Relaxed structures from a DFT study of AlMe2(OiPr) adsorbed on α-cristobalite SiO2(101) with 4.9 single silanols per nm²

They can include metastable forms and reference structures, such as a clean host or a free molecule. Learned potentials proposed many of the starting structures, and made any amorphous part.

A slab (AlC5H29O65Si32), relaxed in r2SCAN+rVV10 with the first 40 atoms held:
132
Lattice="12.8567 0 0 -2.0524 12.6918 0 0 0 32" pbc="T T F"
H 7.08 2.814 5
H 3.353 5.987 5
H -0.375 9.16 5
H 8.755 12.333 5
H 1.73 0.184 5.474
H 10.859 3.357 5.474
H 7.132 6.53 5.474
H 3.405 9.703 5.474
O 5.86 1.102 6.332
O 2.133 4.275 6.332
O 11.262 7.448 6.332
O 7.535 10.621 6.332
Si 6.589 2.542 6.355
Si 2.862 5.715 6.355
Si -0.866 8.888 6.355
Si 8.264 12.061 6.355
Si 2.254 0.294 6.843
O 9.267 0.518 6.773
Si 11.383 3.467 6.843
O 5.539 3.691 6.773
Si 7.656 6.64 6.843
O 1.812 6.864 6.773
Si 3.929 9.813 6.843
O 10.941 10.037 6.773
O 0 2.816 6.898
O 9.129 5.989 6.898
O 5.402 9.162 6.898
O 1.675 12.335 6.898
Si 5.232 0.017 7.345
O 2.383 1.84 7.29
Si 1.505 3.19 7.345
O 11.512 5.013 7.29
Si 10.634 6.363 7.345
O 7.785 8.186 7.29
Si 6.907 9.536 7.345
O 4.058 11.358 7.29
O 7.806 2.577 7.414
O 4.078 5.75 7.414
O 0.351 8.923 7.414
O 9.48 12.096 7.414
Si 1.644 8.062 7.848
Si 10.784 11.24 7.849
Si 9.106 1.72 7.855
O 10.409 2.675 7.863
Si 5.377 4.891 7.856
O 6.68 5.848 7.863
O 2.953 9.012 7.867
O -0.773 12.196 7.864
O 5.273 0.647 8.831
O 1.54 3.831 8.822
O 10.641 7.018 8.823
O 6.914 10.152 8.835
O 1.377 7.473 9.325
O 8.929 1.162 9.361
O 5.194 4.314 9.353
O 10.618 10.667 9.353
O 0.124 2.121 10.217
O 9.242 5.301 10.22
O 1.842 11.626 10.249
Si 4.637 0.374 10.285
Si 0.887 3.55 10.264
Si 10.017 6.718 10.274
Si 6.273 9.922 10.295
O 5.523 8.499 10.355
O 3.59 1.556 10.63
O -0.154 4.732 10.615
O 5.281 11.138 10.645
O 8.969 7.888 10.69
Si 1.946 7.619 10.833
Si 9.425 1.355 10.893
Si 5.676 4.511 10.889
O 3.411 6.958 10.897
Si -1.712 10.865 10.873
O 10.9 0.74 11.108
O 7.157 3.903 11.109
O -0.245 10.253 11.108
O 2.105 9.175 11.238
O 9.54 2.916 11.303
O 5.788 6.066 11.295
O -1.634 12.418 11.291
O 5.789 0.412 11.42
Si 12.444 1.109 11.371
O 2.051 3.568 11.385
Si 8.695 4.288 11.371
O 11.19 6.748 11.381
Si 4.885 7.411 11.392
O 7.494 9.977 11.37
Si 1.314 10.574 11.371
Si 8.805 9.119 11.707
O 8.391 0.567 11.848
Si 3.367 2.704 11.754
O 4.644 3.691 11.83
Si -0.359 5.866 11.754
O 0.927 6.842 11.826
O 10.109 10.039 11.812
Si 5.066 12.259 11.804
O -0.199 1.822 12.821
O 8.892 5.032 12.814
O 1.544 11.222 12.847
O 4.777 7.973 12.879
H 0.693 1.756 13.189
O 3.006 2.014 13.185
H 9.781 4.972 13.19
O -0.724 5.162 13.175
O 8.496 8.475 13.226
H 2.448 11.172 13.187
O 4.763 11.576 13.234
H -0.383 4.273 13.326
H 8.561 7.511 13.316
H 3.445 1.186 13.403
H 5.415 8.538 13.389
H 8.275 11.739 13.452
H 5.377 10.904 13.614
C 8.621 11.298 14.392
H 9.714 11.315 14.375
O 6.113 9.523 14.487
Al 7.883 9.528 14.77
H 4.153 9.654 15.028
H 8.309 11.993 15.181
H 4.926 7.33 15.437
C 5.111 9.477 15.532
H 5.391 11.563 16.028
H 8.254 7.347 16.119
C 5.058 8.11 16.187
C 8.567 8.392 16.209
H 9.663 8.398 16.195
C 5.354 10.596 16.53
H 5.969 7.91 16.752
H 4.213 8.063 16.877
H 6.298 10.439 17.061
H 8.272 8.717 17.21
H 4.557 10.623 17.275

A slab (AlC5H29O65Si32), relaxed in r2SCAN+rVV10 with the first 40 atoms held:
132
Lattice="12.8567 0 0 -2.0524 12.6918 0 0 0 32" pbc="T T F"
H 7.08 2.814 5
H 3.353 5.987 5
H -0.375 9.16 5
H 8.755 12.333 5
H 1.73 0.184 5.474
H 10.859 3.357 5.474
H 7.132 6.53 5.474
H 3.405 9.703 5.474
O 5.86 1.102 6.332
O 2.133 4.275 6.332
O 11.262 7.448 6.332
O 7.535 10.621 6.332
Si 6.589 2.542 6.355
Si 2.862 5.715 6.355
Si -0.866 8.888 6.355
Si 8.264 12.061 6.355
Si 2.254 0.294 6.843
O 9.267 0.518 6.773
Si 11.383 3.467 6.843
O 5.539 3.691 6.773
Si 7.656 6.64 6.843
O 1.812 6.864 6.773
Si 3.929 9.813 6.843
O 10.941 10.037 6.773
O 0 2.816 6.898
O 9.129 5.989 6.898
O 5.402 9.162 6.898
O 1.675 12.335 6.898
Si 5.232 0.017 7.345
O 2.383 1.84 7.29
Si 1.505 3.19 7.345
O 11.512 5.013 7.29
Si 10.634 6.363 7.345
O 7.785 8.186 7.29
Si 6.907 9.536 7.345
O 4.058 11.358 7.29
O 7.806 2.577 7.414
O 4.078 5.75 7.414
O 0.351 8.923 7.414
O 9.48 12.096 7.414
Si 1.646 8.062 7.85
Si 10.784 11.24 7.849
Si 9.106 1.72 7.856
O 10.408 2.675 7.863
Si 5.377 4.89 7.854
O 6.679 5.849 7.863
O 2.954 9.014 7.866
O -0.773 12.196 7.864
O 5.272 0.658 8.824
O 1.539 3.832 8.822
O 10.641 7.021 8.822
O 6.9 10.152 8.835
O 5.192 4.3 9.345
O 1.398 7.479 9.332
O 8.931 1.164 9.363
O 10.618 10.668 9.355
O 0.124 2.128 10.224
O 9.237 5.311 10.218
O 1.855 11.634 10.246
Si 4.637 0.389 10.279
Si 0.887 3.556 10.265
Si 10.015 6.726 10.273
Si 6.274 9.945 10.305
O 5.525 8.524 10.403
O 3.581 1.563 10.622
O -0.15 4.742 10.615
O 8.967 7.897 10.684
O 5.284 11.161 10.657
Si 1.959 7.63 10.844
Si 9.428 1.364 10.895
Si 5.681 4.502 10.878
O 3.424 6.973 10.936
Si -1.707 10.867 10.873
O 10.902 0.744 11.112
O 7.161 3.891 11.097
O -0.236 10.262 11.102
O 2.113 9.187 11.25
O 9.551 2.926 11.295
O 5.803 6.06 11.262
O -1.634 12.42 11.291
O 5.793 0.446 11.406
Si 12.446 1.112 11.375
O 2.052 3.578 11.386
Si 8.694 4.291 11.365
O 11.189 6.756 11.38
Si 4.91 7.405 11.418
O 7.514 10.014 11.357
Si 1.322 10.587 11.37
Si 8.807 9.131 11.698
Si 3.367 2.709 11.751
O 4.647 3.692 11.826
Si -0.357 5.878 11.752
O 0.928 6.855 11.827
O 10.124 10.031 11.816
Si 5.061 12.289 11.81
O 8.393 0.587 11.857
O -0.196 1.821 12.827
O 8.879 5.034 12.81
O 1.546 11.246 12.842
O 4.863 7.89 12.934
H 0.698 1.758 13.191
O 3.008 2.015 13.18
H 9.765 4.977 13.192
O -0.721 5.175 13.175
O 8.455 8.488 13.21
H 2.454 11.208 13.176
O 4.727 11.624 13.238
H -0.376 4.289 13.33
H 8.508 7.524 13.302
H 3.44 1.181 13.39
H 5.387 8.56 13.441
H 8.337 11.744 13.461
H 5.307 10.943 13.665
H 9.753 11.243 14.379
C 8.661 11.28 14.398
O 6.044 9.629 14.524
Al 7.834 9.543 14.744
H 3.542 8.681 14.755
H 3.439 10.427 15.068
H 8.381 11.983 15.191
C 3.786 9.471 15.463
C 5.274 9.527 15.755
H 7.911 7.321 16.052
H 9.448 8.166 16.174
C 8.362 8.313 16.171
H 5.571 8.593 16.248
H 5.361 11.642 16.153
H 3.245 9.28 16.392
C 5.607 10.704 16.657
H 6.666 10.727 16.927
H 8.095 8.651 17.176
H 5.032 10.648 17.584

A slab (AlC5H29O65Si32), relaxed in r2SCAN+rVV10 with the first 40 atoms held:
132
Lattice="12.8567 0 0 -2.0524 12.6918 0 0 0 32" pbc="T T F"
H 7.08 2.814 5
H 3.353 5.987 5
H -0.375 9.16 5
H 8.755 12.333 5
H 1.73 0.184 5.474
H 10.859 3.357 5.474
H 7.132 6.53 5.474
H 3.405 9.703 5.474
O 5.86 1.102 6.332
O 2.133 4.275 6.332
O 11.262 7.448 6.332
O 7.535 10.621 6.332
Si 6.589 2.542 6.355
Si 2.862 5.715 6.355
Si -0.866 8.888 6.355
Si 8.264 12.061 6.355
Si 2.254 0.294 6.843
O 9.267 0.518 6.773
Si 11.383 3.467 6.843
O 5.539 3.691 6.773
Si 7.656 6.64 6.843
O 1.812 6.864 6.773
Si 3.929 9.813 6.843
O 10.941 10.037 6.773
O 0 2.816 6.898
O 9.129 5.989 6.898
O 5.402 9.162 6.898
O 1.675 12.335 6.898
Si 5.232 0.017 7.345
O 2.383 1.84 7.29
Si 1.505 3.19 7.345
O 11.512 5.013 7.29
Si 10.634 6.363 7.345
O 7.785 8.186 7.29
Si 6.907 9.536 7.345
O 4.058 11.358 7.29
O 7.806 2.577 7.414
O 4.078 5.75 7.414
O 0.351 8.923 7.414
O 9.48 12.096 7.414
Si 9.106 1.719 7.852
O 10.408 2.675 7.865
Si 5.377 4.893 7.861
O 6.682 5.845 7.864
Si 1.65 8.069 7.859
O 2.958 9.016 7.862
Si 10.774 11.236 7.85
O -0.776 12.188 7.864
O 5.277 0.635 8.834
O 1.521 3.822 8.828
O 10.65 6.995 8.828
O 6.959 10.176 8.818
O 10.522 10.657 9.334
O 8.917 1.147 9.354
O 5.179 4.357 9.377
O 1.453 7.548 9.377
O 0.064 2.155 10.247
O 9.203 5.313 10.241
O 5.51 8.456 10.189
Si 6.276 9.882 10.237
O 1.709 11.655 10.184
Si 4.572 0.358 10.257
Si 0.859 3.568 10.274
Si 9.979 6.736 10.267
O 5.222 11.069 10.55
O 3.59 1.593 10.583
O -0.146 4.785 10.619
O 8.95 7.934 10.607
Si 9.384 1.344 10.892
Si 5.627 4.53 10.928
Si 1.9 7.762 10.923
Si 11.03 10.842 10.86
O -0.361 10.204 11.018
O 10.855 0.748 11.152
O 7.111 3.947 11.159
O 3.382 7.164 11.154
O -1.693 12.405 11.245
O 9.462 2.9 11.303
O 5.727 0.316 11.405
Si 12.411 1.104 11.382
O 2.023 3.568 11.395
Si 8.662 4.3 11.395
O 5.711 6.088 11.368
O 11.137 6.761 11.395
Si 4.933 7.498 11.374
O 2.003 9.312 11.368
O 7.407 9.927 11.387
Si 1.141 10.691 11.378
Si 5.033 12.198 11.682
O 8.328 0.514 11.809
Si 3.334 2.684 11.754
Si -0.391 5.913 11.758
O 0.865 6.927 11.847
Si 8.727 9.06 11.752
O 9.994 10.059 11.831
O 4.593 3.698 11.853
O 1.227 11.53 12.74
O -0.204 1.771 12.847
O 8.9 5.004 12.845
O 5.167 8.316 12.781
H 4.928 10.345 12.976
O 2.986 1.905 13.137
O 4.881 11.316 13.097
H 3.21 0.96 13.17
H 0.703 1.722 13.182
H 9.801 4.951 13.193
O -0.74 5.202 13.18
H 6.051 8.233 13.169
O 8.36 8.346 13.168
H 8.716 7.465 13.332
H -0.331 4.351 13.37
H 1.796 11.271 13.57
H 5.661 1.455 13.955
H 1.123 8.88 14.07
H 2.797 8.41 14.413
H 7.304 1.437 14.583
C 6.294 1.045 14.748
O 2.632 11.034 14.735
C 1.862 8.75 14.864
Al 4.229 11.786 14.873
H 0.056 10.783 15.391
H 1.498 7.97 15.536
C 2.069 10.054 15.616
H 5.94 1.497 15.68
H 5.39 9.702 15.857
H 6.457 11.098 15.942
C 5.416 10.779 16.057
C 0.773 10.592 16.194
H 2.783 9.881 16.431
H 0.948 11.527 16.727
H 0.329 9.875 16.886
H 5.172 10.901 17.116

A slab (AlC5H29O65Si32), relaxed in r2SCAN+rVV10 with the first 40 atoms held:
132
Lattice="12.8567 0 0 -2.0524 12.6918 0 0 0 32" pbc="T T F"
H 7.08 2.814 5
H 3.353 5.987 5
H -0.375 9.16 5
H 8.755 12.333 5
H 1.73 0.184 5.474
H 10.859 3.357 5.474
H 7.132 6.53 5.474
H 3.405 9.703 5.474
O 5.86 1.102 6.332
O 2.133 4.275 6.332
O 11.262 7.448 6.332
O 7.535 10.621 6.332
Si 6.589 2.542 6.355
Si 2.862 5.715 6.355
Si -0.866 8.888 6.355
Si 8.264 12.061 6.355
Si 2.254 0.294 6.843
O 9.267 0.518 6.773
Si 11.383 3.467 6.843
O 5.539 3.691 6.773
Si 7.656 6.64 6.843
O 1.812 6.864 6.773
Si 3.929 9.813 6.843
O 10.941 10.037 6.773
O 0 2.816 6.898
O 9.129 5.989 6.898
O 5.402 9.162 6.898
O 1.675 12.335 6.898
Si 5.232 0.017 7.345
O 2.383 1.84 7.29
Si 1.505 3.19 7.345
O 11.512 5.013 7.29
Si 10.634 6.363 7.345
O 7.785 8.186 7.29
Si 6.907 9.536 7.345
O 4.058 11.358 7.29
O 7.806 2.577 7.414
O 4.078 5.75 7.414
O 0.351 8.923 7.414
O 9.48 12.096 7.414
Si 5.378 4.892 7.841
Si 10.787 11.242 7.85
Si 9.105 1.719 7.854
O 10.406 2.676 7.86
O 6.677 5.852 7.866
Si 1.653 8.068 7.852
O 2.958 9.018 7.865
O -0.773 12.2 7.862
O 5.269 0.752 8.766
O 1.558 3.857 8.81
O 10.659 7.001 8.83
O 6.783 10.023 8.895
O 8.943 1.128 9.347
O 5.186 4.281 9.321
O 1.474 7.519 9.362
O 10.644 10.686 9.36
Si 4.658 0.447 10.213
O 0.074 2.212 10.195
Si 0.889 3.607 10.248
O 2.012 11.634 10.179
O 9.173 5.43 10.303
Si 10.02 6.807 10.298
Si 6.338 9.998 10.458
O 3.493 1.515 10.557
O -0.1 4.83 10.594
O 9.072 8.062 10.653
Si 5.694 4.426 10.843
O 5.342 11.232 10.755
Si 9.457 1.394 10.864
Si 1.989 7.711 10.885
O 5.622 8.601 10.921
Si -1.629 10.945 10.853
O -0.137 10.378 11.04
O 10.919 0.755 11.111
O 9.621 2.978 11.143
O 7.179 3.845 11.056
O 3.458 7.068 11.077
O -1.567 12.514 11.218
O 5.847 0.649 11.269
Si 12.456 1.164 11.342
O 5.777 5.98 11.279
O 2.16 9.256 11.315
O 7.695 10.183 11.318
O 2.054 3.576 11.373
Si 8.702 4.288 11.357
O 11.199 6.787 11.408
Si 1.411 10.685 11.351
Si 4.957 7.318 11.623
Si 3.338 2.646 11.704
O 4.654 3.587 11.759
Si -0.331 5.932 11.756
O 0.932 6.943 11.841
Si 8.928 9.244 11.751
Si 5.04 12.452 11.804
O 8.409 0.706 11.875
O 10.272 10.13 11.862
O -0.176 1.863 12.8
H 3.203 5.283 12.83
O 1.623 11.442 12.776
O 8.834 4.841 12.877
O 2.998 1.945 13.134
H 2.538 11.469 13.117
H 0.719 1.786 13.158
H 9.725 4.892 13.241
O -0.62 5.194 13.176
O 8.558 8.667 13.225
O 4.532 11.935 13.236
H 3.33 1.048 13.268
H -0.355 4.27 13.254
O 4.958 7.431 13.299
H 5.715 4.549 13.555
H 5.171 11.234 13.597
H 9.241 8.229 13.738
H 7.026 10.044 13.748
C 3.214 5.711 13.827
O 6.067 10.056 13.784
H 2.438 6.473 13.89
C 4.557 6.274 14.206
C 5.69 5.287 14.349
H 2.773 9.309 14.262
H 6.65 5.796 14.398
H 2.974 4.915 14.537
Al 5.275 8.798 14.697
C 3.432 9.309 15.138
H 4.432 6.779 15.166
H 5.547 4.748 15.288
H 7.418 7.667 15.628
H 3.396 10.321 15.554
H 2.96 8.658 15.88
C 6.495 8.07 16.055
H 6.089 7.301 16.718
H 6.797 8.902 16.702

The free adsorbate (AlC5H13O), relaxed in r2SCAN+rVV10:
20
AlC5H13O
Al 1.146 0.351 -0.603
C 2.18 1.374 -1.89
H 2.695 2.208 -1.402
H 1.557 1.796 -2.68
H 2.961 0.77 -2.359
C 1.959 -0.822 0.727
H 3.016 -0.596 0.885
H 1.905 -1.866 0.403
H 1.46 -0.775 1.698
C -1.811 0.745 1.313
C -1.691 0.076 -0.047
C -1.695 -1.441 0.068
O -0.534 0.531 -0.716
H -2.744 0.466 1.808
H -1.788 1.83 1.205
H -0.981 0.442 1.957
H -2.55 0.38 -0.66
H -1.585 -1.897 -0.917
H -0.871 -1.777 0.702
H -2.629 -1.797 0.507
